Relaxed structures from a DFT study of Mo(CO)2 adsorbed on Si-terminated Mo3Si(110)

They can include metastable forms and reference structures, such as a clean host or a free molecule. Learned potentials proposed many of the starting structures, and made any amorphous part.

A slab (C2Mo49O2Si24), relaxed in rev-vdW-DF2 with the first 32 atoms held:
77
Lattice="11.9807 0 0 -3.9936 11.2955 0 0 0 22.5" pbc="T T F"
Si 5.99 0 6
Si 9.984 1.412 6
Si 1.997 2.824 6
Si 5.99 4.236 6
Si -1.997 5.648 6
Si 1.997 7.06 6
Si 5.99 8.472 6
Si -1.997 9.884 6
Mo 0.499 0.706 6.865
Mo 3.494 0.706 6.865
Mo -0.499 3.53 6.865
Mo 8.486 3.53 6.865
Mo 4.493 6.354 6.865
Mo 7.488 6.354 6.865
Mo 0.499 9.178 6.865
Mo 3.494 9.178 6.865
Mo 7.987 0.706 7.729
Mo 5.99 2.118 7.729
Mo 3.994 3.53 7.729
Mo 1.997 4.942 7.729
Mo 0 6.354 7.729
Mo -1.997 7.766 7.729
Mo 7.987 9.178 7.729
Mo 5.99 10.589 7.729
Mo 1.498 2.118 8.594
Mo 10.483 2.118 8.594
Mo 6.489 4.942 8.594
Mo 9.485 4.942 8.594
Mo 2.496 7.766 8.594
Mo 5.491 7.766 8.594
Mo -1.498 10.589 8.594
Mo 1.498 10.589 8.594
Si -0.005 0.014 9.44
Si 3.991 1.409 9.443
Si 7.993 2.823 9.421
Si -0.019 4.225 9.441
Si 3.994 5.656 9.429
Si 7.975 7.045 9.445
Si 0.014 8.466 9.44
Si 3.986 9.862 9.44
Mo 9.426 0.612 10.315
Mo 6.558 0.775 10.318
Mo 5.428 3.447 10.349
Mo 2.539 3.621 10.322
Mo 1.422 6.261 10.319
Mo -2.517 9.141 10.261
Mo -1.482 6.432 10.367
Mo 6.558 9.228 10.357
Mo 7.972 4.889 11.099
Mo 5.957 6.324 11.145
Mo 2.001 0.721 11.157
Mo -0.003 2.122 11.164
Mo 9.968 3.513 11.157
Mo 3.974 7.743 11.161
Mo 1.993 9.175 11.16
Mo 0.012 10.601 11.157
Mo 4.444 2.047 12.106
Mo 7.535 2.154 12.09
Mo 0.396 4.897 12.12
Mo 3.515 5.003 12.113
Mo 8.456 7.741 12.061
Mo -0.468 7.848 12.084
Mo 4.475 10.488 12.109
Mo 7.547 10.641 12.082
Si 6.053 0.05 12.692
Si 9.941 1.331 12.689
Si 2.022 2.901 12.692
Si 1.923 6.993 12.693
Si -2.034 9.834 12.691
Si 5.941 4.174 12.758
Si 9.898 5.703 12.799
Si 6.033 8.447 12.775
Mo 7.378 6.129 13.699
C 8.07 4.636 14.87
C 7.857 7.416 15.172
O 8.469 3.797 15.562
O 8.173 8.146 16.015

A slab (C2Mo49O2Si24), relaxed in rev-vdW-DF2 with the first 32 atoms held:
77
Lattice="11.9807 0 0 -3.9936 11.2955 0 0 0 22.5" pbc="T T F"
Si 5.99 0 6
Si 9.984 1.412 6
Si 1.997 2.824 6
Si 5.99 4.236 6
Si -1.997 5.648 6
Si 1.997 7.06 6
Si 5.99 8.472 6
Si -1.997 9.884 6
Mo 0.499 0.706 6.865
Mo 3.494 0.706 6.865
Mo -0.499 3.53 6.865
Mo 8.486 3.53 6.865
Mo 4.493 6.354 6.865
Mo 7.488 6.354 6.865
Mo 0.499 9.178 6.865
Mo 3.494 9.178 6.865
Mo 7.987 0.706 7.729
Mo 5.99 2.118 7.729
Mo 3.994 3.53 7.729
Mo 1.997 4.942 7.729
Mo 0 6.354 7.729
Mo -1.997 7.766 7.729
Mo 7.987 9.178 7.729
Mo 5.99 10.589 7.729
Mo 1.498 2.118 8.594
Mo 10.483 2.118 8.594
Mo 6.489 4.942 8.594
Mo 9.485 4.942 8.594
Mo 2.496 7.766 8.594
Mo 5.491 7.766 8.594
Mo -1.498 10.589 8.594
Mo 1.498 10.589 8.594
Si 0.018 0.011 9.44
Si 3.987 1.413 9.421
Si 7.99 2.826 9.443
Si 0.005 4.222 9.44
Si 4.001 5.67 9.44
Si 7.973 7.065 9.44
Si 0.012 8.486 9.445
Si 3.993 9.876 9.429
Mo 9.442 0.615 10.322
Mo 6.552 0.788 10.349
Mo 5.422 3.46 10.318
Mo 2.554 3.624 10.315
Mo -1.476 6.391 10.261
Mo 6.565 9.27 10.319
Mo 1.429 6.303 10.358
Mo -2.511 9.099 10.367
Mo 2.029 9.208 11.146
Mo 0.014 10.643 11.099
Mo 2.012 0.723 11.157
Mo 0.002 2.115 11.163
Mo 9.98 3.515 11.157
Mo 7.975 4.93 11.157
Mo 5.993 6.357 11.16
Mo 4.013 7.788 11.162
Mo 4.445 2.082 12.09
Mo 7.537 2.189 12.106
Mo 0.44 4.89 12.081
Mo 3.512 5.043 12.109
Mo 8.454 7.683 12.083
Mo -0.47 7.791 12.06
Mo 4.472 10.529 12.113
Mo 7.59 10.635 12.12
Si 9.959 1.335 12.692
Si 2.039 2.905 12.688
Si 5.928 4.186 12.692
Si -1.96 5.698 12.691
Si 6.064 8.539 12.693
Si 6.04 0.062 12.758
Si 1.953 7.084 12.776
Si -1.913 9.829 12.798
Mo 0.6 9.406 13.701
C -0.098 10.905 14.859
C 0.096 8.124 15.17
O 3.491 0.454 15.542
O -0.236 7.4 16.01

A slab (C2Mo49O2Si24), relaxed in rev-vdW-DF2 with the first 32 atoms held:
77
Lattice="11.9807 0 0 -3.9936 11.2955 0 0 0 22.5" pbc="T T F"
Si 5.99 0 6
Si 9.984 1.412 6
Si 1.997 2.824 6
Si 5.99 4.236 6
Si -1.997 5.648 6
Si 1.997 7.06 6
Si 5.99 8.472 6
Si -1.997 9.884 6
Mo 0.499 0.706 6.865
Mo 3.494 0.706 6.865
Mo -0.499 3.53 6.865
Mo 8.486 3.53 6.865
Mo 4.493 6.354 6.865
Mo 7.488 6.354 6.865
Mo 0.499 9.178 6.865
Mo 3.494 9.178 6.865
Mo 7.987 0.706 7.729
Mo 5.99 2.118 7.729
Mo 3.994 3.53 7.729
Mo 1.997 4.942 7.729
Mo 0 6.354 7.729
Mo -1.997 7.766 7.729
Mo 7.987 9.178 7.729
Mo 5.99 10.589 7.729
Mo 1.498 2.118 8.594
Mo 10.483 2.118 8.594
Mo 6.489 4.942 8.594
Mo 9.485 4.942 8.594
Mo 2.496 7.766 8.594
Mo 5.491 7.766 8.594
Mo -1.498 10.589 8.594
Mo 1.498 10.589 8.594
Si 0.015 0 9.44
Si 3.989 1.391 9.44
Si 7.977 2.836 9.44
Si -0.001 4.232 9.443
Si 4.001 5.652 9.429
Si 7.969 7.046 9.44
Si -0.003 8.477 9.421
Si 3.983 9.868 9.445
Mo 9.457 0.674 10.26
Mo 5.429 3.428 10.319
Mo 2.567 3.6 10.322
Mo 1.44 6.268 10.349
Mo -1.455 6.442 10.318
Mo -2.566 9.091 10.315
Mo 6.558 0.747 10.366
Mo 6.514 9.259 10.358
Mo 3.975 7.725 11.148
Mo 1.951 9.147 11.099
Mo 2.001 0.705 11.163
Mo 0.012 2.127 11.157
Mo 9.991 3.546 11.157
Mo 7.985 4.938 11.16
Mo 5.975 6.328 11.162
Mo -0.011 10.569 11.156
Mo 4.484 2.007 12.12
Mo 7.555 2.176 12.083
Mo 0.448 4.872 12.107
Mo 3.545 4.982 12.113
Mo 8.396 7.716 12.109
Mo -0.481 7.823 12.091
Mo 4.479 10.554 12.059
Mo 7.517 10.663 12.081
Si 9.949 1.361 12.69
Si 2.06 2.873 12.692
Si 5.951 4.144 12.693
Si -1.971 5.724 12.692
Si -2.058 9.817 12.689
Si 1.954 6.992 12.759
Si 5.952 8.506 12.775
Si 2.075 11.236 12.797
Mo 3.307 9.012 13.702
C 1.664 9.183 14.863
C 4.341 9.939 15.159
O 0.737 9.292 15.55
O 4.908 10.511 15.992

A slab (C2Mo49O2Si24), relaxed in rev-vdW-DF2 with the first 32 atoms held:
77
Lattice="11.9807 0 0 -3.9936 11.2955 0 0 0 22.5" pbc="T T F"
Si 5.99 0 6
Si 9.984 1.412 6
Si 1.997 2.824 6
Si 5.99 4.236 6
Si -1.997 5.648 6
Si 1.997 7.06 6
Si 5.99 8.472 6
Si -1.997 9.884 6
Mo 0.499 0.706 6.865
Mo 3.494 0.706 6.865
Mo -0.499 3.53 6.865
Mo 8.486 3.53 6.865
Mo 4.493 6.354 6.865
Mo 7.488 6.354 6.865
Mo 0.499 9.178 6.865
Mo 3.494 9.178 6.865
Mo 7.987 0.706 7.729
Mo 5.99 2.118 7.729
Mo 3.994 3.53 7.729
Mo 1.997 4.942 7.729
Mo 0 6.354 7.729
Mo -1.997 7.766 7.729
Mo 7.987 9.178 7.729
Mo 5.99 10.589 7.729
Mo 1.498 2.118 8.594
Mo 10.483 2.118 8.594
Mo 6.489 4.942 8.594
Mo 9.485 4.942 8.594
Mo 2.496 7.766 8.594
Mo 5.491 7.766 8.594
Mo -1.498 10.589 8.594
Mo 1.498 10.589 8.594
Si 3.986 1.39 9.438
Si 7.981 2.837 9.437
Si 0 4.235 9.448
Si 4.002 5.651 9.428
Si 7.969 7.045 9.438
Si 0 8.48 9.428
Si 3.979 9.863 9.449
Si -3.98 11.294 9.437
Mo 9.456 0.665 10.26
Mo 5.432 3.433 10.318
Mo 2.567 3.598 10.316
Mo -1.457 6.443 10.316
Mo -2.567 9.089 10.318
Mo 6.554 0.763 10.357
Mo 1.444 6.277 10.357
Mo 6.522 9.257 10.357
Mo 3.978 7.719 11.129
Mo 1.958 9.148 11.129
Mo 1.995 0.702 11.162
Mo 0.013 2.125 11.156
Mo 9.986 3.544 11.156
Mo 7.984 4.939 11.162
Mo 5.973 6.34 11.159
Mo -0.008 10.569 11.159
Mo 4.46 10.543 12.038
Mo 4.478 2.006 12.111
Mo 7.548 2.175 12.087
Mo 0.448 4.87 12.105
Mo 3.544 4.974 12.094
Mo 8.386 7.714 12.111
Mo -0.485 7.823 12.094
Mo 7.521 10.666 12.087
Si 9.947 1.36 12.68
Si 2.06 2.873 12.689
Si 5.948 4.153 12.692
Si -1.972 5.724 12.689
Si -2.061 9.816 12.692
Si 1.945 6.987 12.784
Si 5.921 8.531 12.778
Si 2.076 11.25 12.778
Mo 3.272 8.864 13.719
C 4.007 7.438 14.942
C 1.683 9.081 14.943
O 4.415 6.62 15.656
O 0.777 9.193 15.657

A slab (C2Mo49O2Si24), relaxed in rev-vdW-DF2 with the first 32 atoms held:
77
Lattice="11.9807 0 0 -3.9936 11.2955 0 0 0 22.5" pbc="T T F"
Si 5.99 0 6
Si 9.984 1.412 6
Si 1.997 2.824 6
Si 5.99 4.236 6
Si -1.997 5.648 6
Si 1.997 7.06 6
Si 5.99 8.472 6
Si -1.997 9.884 6
Mo 0.499 0.706 6.865
Mo 3.494 0.706 6.865
Mo -0.499 3.53 6.865
Mo 8.486 3.53 6.865
Mo 4.493 6.354 6.865
Mo 7.488 6.354 6.865
Mo 0.499 9.178 6.865
Mo 3.494 9.178 6.865
Mo 7.987 0.706 7.729
Mo 5.99 2.118 7.729
Mo 3.994 3.53 7.729
Mo 1.997 4.942 7.729
Mo 0 6.354 7.729
Mo -1.997 7.766 7.729
Mo 7.987 9.178 7.729
Mo 5.99 10.589 7.729
Mo 1.498 2.118 8.594
Mo 10.483 2.118 8.594
Mo 6.489 4.942 8.594
Mo 9.485 4.942 8.594
Mo 2.496 7.766 8.594
Mo 5.491 7.766 8.594
Mo -1.498 10.589 8.594
Mo 1.498 10.589 8.594
Si 0.004 0.008 9.438
Si 3.989 1.403 9.435
Si 8 2.821 9.438
Si 4.012 5.661 9.439
Si 7.978 7.075 9.442
Si 0.004 8.476 9.44
Si 3.993 9.867 9.445
Si -0.028 4.228 9.454
Mo 9.415 0.624 10.319
Mo 6.553 0.787 10.319
Mo 5.451 3.445 10.344
Mo 2.554 3.615 10.308
Mo 1.443 6.271 10.306
Mo -1.488 6.444 10.346
Mo -2.546 9.105 10.299
Mo 6.579 9.227 10.337
Mo 7.983 4.953 11.047
Mo 1.996 0.699 11.153
Mo 0 2.127 11.161
Mo 9.96 3.523 11.204
Mo 5.985 6.325 11.184
Mo 3.991 7.755 11.168
Mo 2.003 9.185 11.157
Mo 0.002 10.59 11.163
Mo 4.418 2.007 12.075
Mo 7.573 2.212 12.14
Mo 0.49 4.887 12.099
Mo 3.526 4.996 12.101
Mo -0.438 7.865 12.075
Mo 4.445 10.54 12.121
Mo 7.561 10.672 12.078
Mo 8.327 7.624 12.309
Si 6.047 0.08 12.7
Si 9.961 1.322 12.694
Si 2.043 2.878 12.684
Si 1.952 6.998 12.685
Si 5.991 8.566 12.702
Si -2.071 9.78 12.686
Si 5.86 4.098 12.787
Si -1.826 5.678 12.766
Mo 7.969 4.991 13.662
C 7.959 7.175 14.195
C 8.76 3.619 14.906
O 7.744 6.684 15.278
O 9.29 2.905 15.654
